Relaxed structures from a DFT study of CH3 adsorbed on Al-terminated θ-CuAl2(001) precovered with 2.2 acac per nm²

They can include metastable forms and reference structures, such as a clean host or a free molecule. Learned potentials proposed many of the starting structures, and made any amorphous part.

A slab (Al80C21Cu30H31O8), relaxed in rev-vdW-DF2 with the first 60 atoms held:
170
Lattice="13.5152 0 0 0 13.5152 0 0 0 25" pbc="T T F"
Al 2.275 0.068 6
Al 5.474 0.428 6
Al 13.447 2.275 6
Al 3.131 2.635 6
Al 7.681 2.771 6
Al 10.88 3.131 6
Al 5.338 4.978 6
Al 8.537 5.338 6
Al 13.087 5.474 6
Al 2.771 5.834 6
Al 10.744 7.681 6
Al 0.428 8.041 6
Al 4.978 8.177 6
Al 8.177 8.537 6
Al 2.635 10.384 6
Al 5.834 10.744 6
Al 10.384 10.88 6
Al 0.068 11.24 6
Al 8.041 13.087 6
Al 11.24 13.447 6
Cu 0 0 7.218
Cu 9.461 1.352 7.218
Cu 5.406 2.703 7.218
Cu 1.352 4.055 7.218
Cu 10.812 5.406 7.218
Cu 6.758 6.758 7.218
Cu 2.703 8.109 7.218
Cu 12.164 9.461 7.218
Cu 8.109 10.812 7.218
Cu 4.055 12.164 7.218
Al 3.987 0.924 8.435
Al 7.186 1.284 8.435
Al 11.736 1.419 8.435
Al 1.419 1.779 8.435
Al 9.393 3.627 8.435
Al 12.591 3.987 8.435
Al 3.627 4.122 8.435
Al 6.826 4.482 8.435
Al 1.284 6.33 8.435
Al 4.482 6.69 8.435
Al 9.033 6.826 8.435
Al 12.232 7.186 8.435
Al 6.69 9.033 8.435
Al 9.889 9.393 8.435
Al 0.924 9.529 8.435
Al 4.122 9.889 8.435
Al 12.096 11.736 8.435
Al 1.779 12.096 8.435
Al 6.33 12.232 8.435
Al 9.529 12.591 8.435
Cu 0 0 9.653
Cu 9.461 1.352 9.653
Cu 5.406 2.703 9.653
Cu 1.352 4.055 9.653
Cu 10.812 5.406 9.653
Cu 6.758 6.758 9.653
Cu 2.703 8.109 9.653
Cu 12.164 9.461 9.653
Cu 8.109 10.812 9.653
Cu 4.055 12.164 9.653
Al 10.96 3.103 10.707
Al 2.868 5.783 10.697
Al 8.223 8.501 10.724
Al 5.465 0.406 10.782
Al 13.487 2.228 10.815
Al 3.106 2.57 10.846
Al 13.098 5.533 10.823
Al 5.015 8.204 10.827
Al 2.62 10.37 10.767
Al 5.844 10.722 10.847
Al 10.398 10.905 10.849
Al 0.091 11.22 10.762
Al 8.032 13.083 10.832
Al 2.281 0.072 10.92
Al 7.68 2.764 10.873
Al 5.426 4.888 10.919
Al 8.542 5.333 10.909
Al 10.779 7.647 10.889
Al 0.434 8.075 10.929
Al 11.255 13.445 10.904
Cu 9.514 1.332 12.078
Cu 1.282 4.021 12.086
Cu 10.822 5.42 12.141
Cu 6.745 6.671 12.139
Cu 2.722 8.118 12.107
Cu 12.164 9.413 12.149
Cu 8.13 10.79 12.113
Cu 4.047 12.105 12.066
Cu 0.008 13.49 12.161
Cu 5.397 2.607 12.267
Al 9.406 3.561 12.988
Al 12.441 3.777 12.965
Al 3.527 4.13 13.041
Al 1.36 6.262 12.994
Al 4.404 6.567 12.985
Al 9.771 9.162 13.009
Al 1.715 11.848 13.011
Al 7.245 1.022 13.134
Al 6.894 8.872 13.128
Al 12.101 11.647 13.059
Al 4.009 9.905 13.166
Al 6.295 11.978 13.27
Al 9.303 12.606 13.272
Al 4.601 0.537 13.446
Al 11.671 1.254 13.435
Al 0.953 1.923 13.402
Al 8.925 6.674 13.437
Al 12.032 7.177 13.412
Al 0.901 9.393 13.426
Al 6.521 4.464 13.507
O 5.529 9.541 14.224
O 8.213 4.139 14.286
O 0.161 6.846 14.29
O 10.81 12.267 14.3
O 8.317 0.047 14.576
O 11.165 7.748 14.889
O 5.722 4.928 15.045
C 8.714 5.375 15.048
C 0.633 8.102 15.033
C 5.846 10.898 14.951
C 11.28 -0.001 15.063
O 4.289 0.064 15.14
H 10.752 4.575 15.172
H 2.68 7.343 15.183
C 1.597 2.141 15.276
H 13.281 12.677 15.31
H 2.677 1.97 15.402
H 7.872 10.223 15.43
H 1.377 3.185 15.556
C 8.879 0.622 15.705
C 4.582 11.239 15.658
C 9.941 4.933 15.829
C 1.865 7.707 15.83
C 3.952 12.449 15.772
C 10.207 0.567 15.92
C 11.761 8.467 15.873
C 13.102 8.627 15.947
C 6.958 10.579 15.937
C 12.439 13.043 15.923
H 1.076 1.478 15.981
H 7.391 2.13 16.05
C 6.347 5.686 15.977
C 7.685 5.896 15.982
H 1.87 12.846 16.072
H 10.152 9.819 16.292
H 4.204 10.453 16.328
H 10.345 5.782 16.398
H 2.25 8.583 16.375
H 12.815 0.358 16.538
H 9.675 4.123 16.533
H 4.717 6.985 16.475
H 7.223 11.493 16.491
C 7.874 1.291 16.584
H 1.623 6.919 16.566
H 12.118 12.227 16.596
H 6.64 9.809 16.665
C 2.76 12.599 16.674
H 10.567 1.046 16.836
H 8.089 6.536 16.771
C 10.79 9.092 16.826
H 13.488 9.234 16.771
H 7.074 0.59 16.872
C 5.412 6.29 16.979
H 2.559 11.683 17.243
H 10.117 8.33 17.254
H 4.796 5.507 17.448
H 2.915 13.438 17.369
H 8.345 1.693 17.49
H 11.303 9.614 17.644
H 5.953 6.84 17.76

A slab (Al80C21Cu30H31O8), relaxed in rev-vdW-DF2 with the first 60 atoms held:
170
Lattice="13.5152 0 0 0 13.5152 0 0 0 25" pbc="T T F"
Al 2.275 0.068 6
Al 5.474 0.428 6
Al 13.447 2.275 6
Al 3.131 2.635 6
Al 7.681 2.771 6
Al 10.88 3.131 6
Al 5.338 4.978 6
Al 8.537 5.338 6
Al 13.087 5.474 6
Al 2.771 5.834 6
Al 10.744 7.681 6
Al 0.428 8.041 6
Al 4.978 8.177 6
Al 8.177 8.537 6
Al 2.635 10.384 6
Al 5.834 10.744 6
Al 10.384 10.88 6
Al 0.068 11.24 6
Al 8.041 13.087 6
Al 11.24 13.447 6
Cu 0 0 7.218
Cu 9.461 1.352 7.218
Cu 5.406 2.703 7.218
Cu 1.352 4.055 7.218
Cu 10.812 5.406 7.218
Cu 6.758 6.758 7.218
Cu 2.703 8.109 7.218
Cu 12.164 9.461 7.218
Cu 8.109 10.812 7.218
Cu 4.055 12.164 7.218
Al 3.987 0.924 8.435
Al 7.186 1.284 8.435
Al 11.736 1.419 8.435
Al 1.419 1.779 8.435
Al 9.393 3.627 8.435
Al 12.591 3.987 8.435
Al 3.627 4.122 8.435
Al 6.826 4.482 8.435
Al 1.284 6.33 8.435
Al 4.482 6.69 8.435
Al 9.033 6.826 8.435
Al 12.232 7.186 8.435
Al 6.69 9.033 8.435
Al 9.889 9.393 8.435
Al 0.924 9.529 8.435
Al 4.122 9.889 8.435
Al 12.096 11.736 8.435
Al 1.779 12.096 8.435
Al 6.33 12.232 8.435
Al 9.529 12.591 8.435
Cu 0 0 9.653
Cu 9.461 1.352 9.653
Cu 5.406 2.703 9.653
Cu 1.352 4.055 9.653
Cu 10.812 5.406 9.653
Cu 6.758 6.758 9.653
Cu 2.703 8.109 9.653
Cu 12.164 9.461 9.653
Cu 8.109 10.812 9.653
Cu 4.055 12.164 9.653
Al 10.639 7.677 10.723
Al 4.998 8.276 10.748
Al 2.559 10.409 10.683
Al 2.268 0.07 10.805
Al 5.534 0.403 10.789
Al 13.408 2.247 10.77
Al 3.126 2.629 10.823
Al 10.859 3.113 10.814
Al 13.138 5.505 10.811
Al 2.807 5.832 10.804
Al 8.053 13.082 10.768
Al 7.669 2.752 10.925
Al 5.334 4.962 10.907
Al 8.517 5.293 10.858
Al 0.447 8.085 10.898
Al 8.079 8.542 10.9
Al 5.874 10.794 10.909
Al 10.357 10.893 10.881
Al 0.01 11.2 10.871
Al 11.214 13.443 10.921
Cu 2.658 8.193 12.036
Cu 5.337 2.699 12.077
Cu 10.873 5.344 12.104
Cu 12.123 9.385 12.113
Cu 4.082 12.12 12.068
Cu 9.457 1.368 12.169
Cu 1.427 4.014 12.155
Cu 6.659 6.752 12.191
Cu 8.078 10.75 12.182
Cu 13.445 13.393 12.154
Al 3.993 0.795 13.04
Al 12.677 3.727 12.988
Al 4.368 6.728 13.001
Al 12.318 7.105 12.958
Al 9.832 9.027 13.012
Al 4.035 9.872 13.023
Al 1.804 11.812 12.951
Al 1.398 1.599 13.055
Al 7.113 1.262 13.217
Al 1.599 6.19 13.206
Al 8.959 6.524 13.245
Al 11.991 11.554 13.234
Al 9.153 12.668 13.214
Al 6.954 4.31 13.272
Al 6.287 12.205 13.41
Al 11.745 1.178 13.46
Al 10.099 3.399 13.487
Al 6.901 8.857 13.515
Al 3.43 3.384 13.571
Al 0.541 9.634 13.776
O 0.206 6.821 14.223
O 5.378 9.704 14.287
O 10.627 12.301 14.291
O 8.23 5.174 14.38
O 3.059 6.377 14.42
O 7.027 2.748 14.461
O 12.877 10.932 14.768
C 5.754 10.988 15.017
C 9.236 4.325 15.145
C 0.501 8.014 15.1
O 7.757 8.709 15.089
C 11.234 13.451 15.075
H 10.748 5.908 15.194
H 3.679 11.656 15.183
H 9.277 0.815 15.45
C 3.605 3.624 15.546
H 11.891 8.243 15.546
C 2.93 7.191 15.553
C 7.467 2.706 15.78
H 4.534 4.15 15.818
H 5.035 7.567 15.824
C 1.794 7.868 15.825
C 4.542 11.419 15.827
C 13.138 11.866 15.76
C 10.166 5.274 15.882
C 7.812 9.762 15.937
C 6.925 10.787 15.908
C 12.403 12.991 15.867
C 10.148 0.439 16.009
H 3.617 2.632 16.024
H 2.755 4.192 15.953
C 8.517 3.468 16.114
C 12.845 8.075 16.076
H 1.641 11.211 16.102
H 6.758 0.74 16.234
H 9.924 9.784 16.3
C 4.159 7.22 16.402
H 4.783 12.332 16.396
H 10.889 4.695 16.479
H 4.248 10.633 16.547
H 10.526 1.277 16.614
H 9.592 5.931 16.56
H 12.77 7.132 16.646
H 7.07 11.591 16.635
H 12.691 0.166 16.665
C 6.724 1.761 16.66
H 5.662 2.04 16.741
H 1.829 8.452 16.75
C 0.751 11.515 16.677
H 9.814 13.149 16.691
H 4.396 6.215 16.785
H 12.964 8.903 16.786
C 8.981 9.71 16.873
H 8.873 3.444 17.148
H 4.031 7.902 17.253
H 0.485 10.671 17.336
H 1.02 12.37 17.31
H 9.001 8.746 17.407
H 8.956 10.528 17.606
H 7.166 1.736 17.664

A slab (Al80C21Cu30H31O8), relaxed in rev-vdW-DF2 with the first 60 atoms held:
170
Lattice="13.5152 0 0 0 13.5152 0 0 0 25" pbc="T T F"
Al 2.275 0.068 6
Al 5.474 0.428 6
Al 13.447 2.275 6
Al 3.131 2.635 6
Al 7.681 2.771 6
Al 10.88 3.131 6
Al 5.338 4.978 6
Al 8.537 5.338 6
Al 13.087 5.474 6
Al 2.771 5.834 6
Al 10.744 7.681 6
Al 0.428 8.041 6
Al 4.978 8.177 6
Al 8.177 8.537 6
Al 2.635 10.384 6
Al 5.834 10.744 6
Al 10.384 10.88 6
Al 0.068 11.24 6
Al 8.041 13.087 6
Al 11.24 13.447 6
Cu 0 0 7.218
Cu 9.461 1.352 7.218
Cu 5.406 2.703 7.218
Cu 1.352 4.055 7.218
Cu 10.812 5.406 7.218
Cu 6.758 6.758 7.218
Cu 2.703 8.109 7.218
Cu 12.164 9.461 7.218
Cu 8.109 10.812 7.218
Cu 4.055 12.164 7.218
Al 3.987 0.924 8.435
Al 7.186 1.284 8.435
Al 11.736 1.419 8.435
Al 1.419 1.779 8.435
Al 9.393 3.627 8.435
Al 12.591 3.987 8.435
Al 3.627 4.122 8.435
Al 6.826 4.482 8.435
Al 1.284 6.33 8.435
Al 4.482 6.69 8.435
Al 9.033 6.826 8.435
Al 12.232 7.186 8.435
Al 6.69 9.033 8.435
Al 9.889 9.393 8.435
Al 0.924 9.529 8.435
Al 4.122 9.889 8.435
Al 12.096 11.736 8.435
Al 1.779 12.096 8.435
Al 6.33 12.232 8.435
Al 9.529 12.591 8.435
Cu 0 0 9.653
Cu 9.461 1.352 9.653
Cu 5.406 2.703 9.653
Cu 1.352 4.055 9.653
Cu 10.812 5.406 9.653
Cu 6.758 6.758 9.653
Cu 2.703 8.109 9.653
Cu 12.164 9.461 9.653
Cu 8.109 10.812 9.653
Cu 4.055 12.164 9.653
Al 7.923 13.093 10.749
Al 11.221 13.296 10.731
Al 13.5 2.276 10.844
Al 7.691 2.897 10.774
Al 10.955 3.137 10.774
Al 5.333 4.982 10.764
Al 2.776 5.801 10.813
Al 0.397 7.991 10.775
Al 5.006 8.192 10.816
Al 2.617 10.411 10.816
Al 5.833 10.739 10.76
Al 0.071 11.227 10.77
Al 2.296 0.074 10.875
Al 5.386 0.451 10.905
Al 3.157 2.681 10.891
Al 13.08 5.434 10.858
Al 8.582 5.47 10.927
Al 10.741 7.672 10.912
Al 8.189 8.529 10.907
Al 10.348 10.744 10.901
Cu 6.737 6.789 12.075
Cu 2.731 8.113 12.097
Cu 12.186 9.436 12.062
Cu 4.044 12.147 12.078
Cu 9.441 1.355 12.154
Cu 5.414 2.708 12.188
Cu 1.347 4.074 12.181
Cu 10.865 5.415 12.228
Cu 8.097 10.78 12.164
Cu 0.023 13.473 12.189
Al 11.774 1.526 12.828
Al 7.15 1.109 12.934
Al 9.243 3.685 12.941
Al 9.662 12.541 12.883
Al 1.637 1.74 13.002
Al 1.155 6.471 12.994
Al 4.383 6.484 12.984
Al 1.004 9.636 12.999
Al 4.271 9.813 13
Al 6.457 4.658 13.271
Al 12.467 11.532 13.296
Al 6.172 11.819 13.279
Al 4.077 0.826 13.428
Al 8.967 6.849 13.399
Al 12.134 7.348 13.4
Al 6.794 8.941 13.392
Al 9.949 9.364 13.366
Al 1.884 12.158 13.397
Al 12.758 4.404 13.526
Al 3.55 3.907 13.558
O 8.025 4.287 14.225
O 10.851 11.932 14.171
O 6.586 13.379 14.218
O 12.173 2.627 14.332
C 10.461 10.634 14.928
C 5.305 0.287 15.001
C 8.423 5.597 14.968
O 7.178 8.289 15.039
O 2.591 12.634 15.008
O 11.8 7.969 15.075
O 13.057 5 15.243
H 12.795 0.128 15.27
H 10.394 4.777 15.421
H 8.474 11.434 15.369
H 6.189 2.237 15.46
C 3.254 3.869 15.549
H 11.094 0.511 15.564
C 12.416 2.198 15.593
C 11.714 10.274 15.647
C 7.18 6.005 15.682
C 6.653 7.262 15.719
C 12.278 9.032 15.723
C 3.582 12.087 15.725
C 4.857 12.573 15.71
H 2.582 4.711 15.785
C 12.121 0.774 15.869
H 2.791 2.943 15.927
C 9.515 5.191 15.944
H 4.643 7.982 15.852
H 2.793 10.103 15.896
C 9.356 11.03 15.894
C 5.785 1.348 15.977
H 0.746 8.257 15.976
H 4.199 4.037 16.091
H 6.73 5.256 16.35
H 12.136 11.046 16.309
C 13.171 4.41 16.392
H 9.025 10.137 16.448
H 5.577 12.105 16.399
H 9.857 6.081 16.496
C 5.43 7.594 16.523
H 6.572 0.944 16.64
H 4.941 1.68 16.601
C 12.899 3.046 16.569
C 13.492 8.782 16.569
C 3.191 10.899 16.551
H 9.706 11.786 16.622
H 9.148 4.441 16.668
H 12.257 0.536 16.931
H 0.395 9.717 16.963
H 5.041 6.72 17.062
H 4.037 10.501 17.125
H 5.66 8.397 17.243
H 2.38 11.176 17.244
H 0.947 5.868 17.267
H 13.234 8.128 17.416
C 0.066 5.268 17.541
H 13.045 2.62 17.561
H 12.767 5.975 17.774
H 0.288 4.675 18.436

A slab (Al80C21Cu30H31O8), relaxed in rev-vdW-DF2 with the first 60 atoms held:
170
Lattice="13.5152 0 0 0 13.5152 0 0 0 25" pbc="T T F"
Al 2.275 0.068 6
Al 5.474 0.428 6
Al 13.447 2.275 6
Al 3.131 2.635 6
Al 7.681 2.771 6
Al 10.88 3.131 6
Al 5.338 4.978 6
Al 8.537 5.338 6
Al 13.087 5.474 6
Al 2.771 5.834 6
Al 10.744 7.681 6
Al 0.428 8.041 6
Al 4.978 8.177 6
Al 8.177 8.537 6
Al 2.635 10.384 6
Al 5.834 10.744 6
Al 10.384 10.88 6
Al 0.068 11.24 6
Al 8.041 13.087 6
Al 11.24 13.447 6
Cu 0 0 7.218
Cu 9.461 1.352 7.218
Cu 5.406 2.703 7.218
Cu 1.352 4.055 7.218
Cu 10.812 5.406 7.218
Cu 6.758 6.758 7.218
Cu 2.703 8.109 7.218
Cu 12.164 9.461 7.218
Cu 8.109 10.812 7.218
Cu 4.055 12.164 7.218
Al 3.987 0.924 8.435
Al 7.186 1.284 8.435
Al 11.736 1.419 8.435
Al 1.419 1.779 8.435
Al 9.393 3.627 8.435
Al 12.591 3.987 8.435
Al 3.627 4.122 8.435
Al 6.826 4.482 8.435
Al 1.284 6.33 8.435
Al 4.482 6.69 8.435
Al 9.033 6.826 8.435
Al 12.232 7.186 8.435
Al 6.69 9.033 8.435
Al 9.889 9.393 8.435
Al 0.924 9.529 8.435
Al 4.122 9.889 8.435
Al 12.096 11.736 8.435
Al 1.779 12.096 8.435
Al 6.33 12.232 8.435
Al 9.529 12.591 8.435
Cu 0 0 9.653
Cu 9.461 1.352 9.653
Cu 5.406 2.703 9.653
Cu 1.352 4.055 9.653
Cu 10.812 5.406 9.653
Cu 6.758 6.758 9.653
Cu 2.703 8.109 9.653
Cu 12.164 9.461 9.653
Cu 8.109 10.812 9.653
Cu 4.055 12.164 9.653
Al 10.911 3.127 10.747
Al 2.779 5.827 10.742
Al 2.277 0.053 10.767
Al 5.507 0.419 10.813
Al 3.117 2.595 10.834
Al 5.31 5.006 10.753
Al 10.664 7.697 10.756
Al 0.394 7.995 10.835
Al 8.134 8.571 10.84
Al 10.42 10.908 10.822
Al 11.258 13.434 10.833
Al 13.471 2.288 10.894
Al 7.668 2.71 10.932
Al 8.539 5.356 10.944
Al 13.058 5.409 10.926
Al 4.983 8.226 10.902
Al 2.678 10.357 10.923
Al 5.853 10.773 10.895
Al 0.126 11.253 10.926
Al 8.059 13.092 10.936
Cu 9.458 1.329 12.057
Cu 5.398 2.708 12.112
Cu 1.373 4.021 12.079
Cu 2.614 8.096 12.069
Cu 8.142 10.883 12.15
Cu 3.999 12.147 12.072
Cu 0.02 0.062 12.154
Cu 10.768 5.41 12.183
Cu 6.777 6.817 12.22
Cu 12.279 9.476 12.153
Al 11.716 1.547 13.038
Al 3.714 4.321 13.017
Al 6.808 4.484 13.034
Al 9.967 9.305 13.024
Al 4.093 0.928 13.139
Al 12.209 7.169 13.055
Al 9.599 3.483 13.18
Al 1.541 6.181 13.163
Al 4.468 6.867 13.232
Al 12.196 11.755 13.277
Al 6.11 12.082 13.325
Al 9.684 12.614 13.275
Al 1.4 1.925 13.378
Al 12.613 4.01 13.417
Al 1.983 12.796 13.371
Al 7.312 8.947 13.468
Al 0.952 9.232 13.512
Al 7.348 0.974 13.607
Al 9.063 6.736 13.562
Al 3.892 9.978 13.595
O 8.058 3.753 14.212
O 0.035 6.489 14.192
O 2.234 10.275 14.415
O 4.236 8.279 14.487
O 5.417 10.696 14.472
O 8.81 13.482 14.739
O 0.902 2.514 15.016
C 7.65 2.491 14.987
C 13.186 5.202 14.989
C 1.729 11.564 14.97
O 0.011 9.068 15.091
C 6.447 9.804 15.165
H 5.638 3.27 15.315
H 7.953 11.397 15.263
C 0.285 11.416 15.384
H 11.247 6.071 15.482
C 8.753 6.458 15.538
C 13.139 10.218 15.615
C 9.346 0.818 15.662
C 1.414 3.523 15.738
C 0.91 4.787 15.699
H 7.675 6.572 15.744
C 8.838 2.068 15.779
C 4.685 8.188 15.803
H 11.046 9.778 15.796
H 11.296 13.468 15.842
C 6.509 2.92 15.896
H 9.062 5.474 15.918
C 7.404 10.711 15.919
H 3.641 12.046 15.904
H 13.414 12.297 15.907
H 3.381 2.706 15.978
C 12.128 5.644 15.983
H 9.285 7.238 16.109
C 5.765 8.907 16.128
H 3.83 6.275 16.24
C 2.584 11.916 16.185
H 1.348 5.522 16.389
H 8.147 10.091 16.448
C 11.883 10.128 16.429
C 10.461 0.271 16.489
H 6.177 2.062 16.503
H 9.239 2.733 16.554
C 2.581 3.142 16.601
H 6.822 3.73 16.581
H 11.786 4.774 16.566
H 2.232 12.86 16.629
H 12.531 6.398 16.683
C 3.874 7.291 16.671
H 2.835 7.657 16.737
H 6.858 11.315 16.669
H 11.612 11.082 16.895
H 2.519 11.121 16.951
H 10.121 12.897 17.044
H 6.153 8.851 17.148
H 10.829 1.022 17.2
H 2.983 3.998 17.158
H 12.028 9.366 17.212
H 2.278 2.359 17.316
H 4.301 7.231 17.681

A slab (Al80C20Cu30H28O8), relaxed in rev-vdW-DF2 with the first 60 atoms held:
166
Lattice="13.5152 0 0 0 13.5152 0 0 0 25" pbc="T T F"
Al 2.275 0.068 6
Al 5.474 0.428 6
Al 13.447 2.275 6
Al 3.131 2.635 6
Al 7.681 2.771 6
Al 10.88 3.131 6
Al 5.338 4.978 6
Al 8.537 5.338 6
Al 13.087 5.474 6
Al 2.771 5.834 6
Al 10.744 7.681 6
Al 0.428 8.041 6
Al 4.978 8.177 6
Al 8.177 8.537 6
Al 2.635 10.384 6
Al 5.834 10.744 6
Al 10.384 10.88 6
Al 0.068 11.24 6
Al 8.041 13.087 6
Al 11.24 13.447 6
Cu 0 0 7.218
Cu 9.461 1.352 7.218
Cu 5.406 2.703 7.218
Cu 1.352 4.055 7.218
Cu 10.812 5.406 7.218
Cu 6.758 6.758 7.218
Cu 2.703 8.109 7.218
Cu 12.164 9.461 7.218
Cu 8.109 10.812 7.218
Cu 4.055 12.164 7.218
Al 3.987 0.924 8.435
Al 7.186 1.284 8.435
Al 11.736 1.419 8.435
Al 1.419 1.779 8.435
Al 9.393 3.627 8.435
Al 12.591 3.987 8.435
Al 3.627 4.122 8.435
Al 6.826 4.482 8.435
Al 1.284 6.33 8.435
Al 4.482 6.69 8.435
Al 9.033 6.826 8.435
Al 12.232 7.186 8.435
Al 6.69 9.033 8.435
Al 9.889 9.393 8.435
Al 0.924 9.529 8.435
Al 4.122 9.889 8.435
Al 12.096 11.736 8.435
Al 1.779 12.096 8.435
Al 6.33 12.232 8.435
Al 9.529 12.591 8.435
Cu 0 0 9.653
Cu 9.461 1.352 9.653
Cu 5.406 2.703 9.653
Cu 1.352 4.055 9.653
Cu 10.812 5.406 9.653
Cu 6.758 6.758 9.653
Cu 2.703 8.109 9.653
Cu 12.164 9.461 9.653
Cu 8.109 10.812 9.653
Cu 4.055 12.164 9.653
Al 10.629 7.688 10.71
Al 2.571 10.387 10.703
Al 5.524 0.391 10.814
Al 13.411 2.251 10.79
Al 3.107 2.589 10.774
Al 10.859 3.123 10.815
Al 5.377 4.96 10.85
Al 8.523 5.317 10.847
Al 13.128 5.532 10.81
Al 4.98 8.211 10.843
Al 8.05 13.088 10.766
Al 2.252 0.047 10.85
Al 7.692 2.784 10.91
Al 2.805 5.834 10.865
Al 0.471 8.113 10.943
Al 8.062 8.55 10.905
Al 5.849 10.774 10.904
Al 10.357 10.918 10.87
Al 0.013 11.214 10.877
Al 11.221 13.465 10.929
Cu 5.414 2.655 12.013
Cu 1.371 4.072 12.148
Cu 10.853 5.356 12.107
Cu 2.724 8.116 12.077
Cu 12.101 9.423 12.11
Cu 4.069 12.162 12.09
Cu 9.442 1.392 12.163
Cu 6.656 6.778 12.189
Cu 8.072 10.776 12.172
Cu 13.465 13.44 12.175
Al 12.646 3.748 13.002
Al 12.274 7.136 12.955
Al 9.814 9.037 13.003
Al 4.039 9.88 13.033
Al 1.796 11.784 12.959
Al 3.972 0.924 13.082
Al 1.449 1.718 13.099
Al 3.688 3.947 13.092
Al 7.114 1.314 13.24
Al 4.381 6.531 13.226
Al 8.933 6.521 13.242
Al 11.937 11.625 13.217
Al 9.09 12.71 13.236
Al 1.567 6.244 13.325
Al 6.754 4.413 13.38
Al 6.265 12.236 13.405
Al 11.727 1.214 13.459
Al 10.033 3.424 13.481
Al 6.905 8.882 13.519
Al 0.435 9.697 13.829
O 0.105 6.876 14.266
O 5.386 9.719 14.3
O 10.572 12.357 14.297
O 8.177 5.196 14.386
O 6.941 2.802 14.48
O 2.881 6.47 14.659
O 12.804 11.003 14.77
C 5.744 11.015 15.016
C 0.322 8.089 15.146
O 7.822 8.802 15.067
C 11.178 13.51 15.077
C 9.17 4.335 15.153
H 10.713 5.889 15.192
H 3.659 11.651 15.187
H 9.226 0.898 15.431
H 11.68 8.277 15.454
C 2.709 7.309 15.745
C 7.356 2.779 15.808
C 4.529 11.431 15.829
C 13.067 11.924 15.773
C 10.117 5.273 15.883
C 7.848 9.855 15.917
C 6.925 10.847 15.899
C 12.335 13.049 15.883
C 10.09 0.519 15.997
C 1.563 7.987 15.958
C 12.606 8.151 16.043
C 8.431 3.507 16.135
H 4.785 7.754 16.079
H 1.57 11.268 16.121
H 6.537 0.869 16.317
H 9.961 9.972 16.255
H 4.756 12.35 16.392
H 10.827 4.684 16.487
H 10.474 1.359 16.596
H 9.556 5.949 16.555
H 12.518 7.226 16.64
C 3.911 7.362 16.631
H 4.249 10.643 16.553
H 7.05 11.655 16.627
H 12.615 0.219 16.688
C 6.535 1.909 16.695
H 5.483 2.24 16.706
H 12.661 9.006 16.73
C 0.672 11.557 16.692
H 9.743 13.241 16.686
C 9.03 9.844 16.838
H 1.541 8.596 16.866
H 4.176 6.353 16.987
H 8.777 3.5 17.173
H 0.402 10.7 17.331
H 0.931 12.401 17.345
H 9.101 8.875 17.358
H 3.74 8.012 17.499
H 8.976 10.651 17.581
H 6.925 1.912 17.721
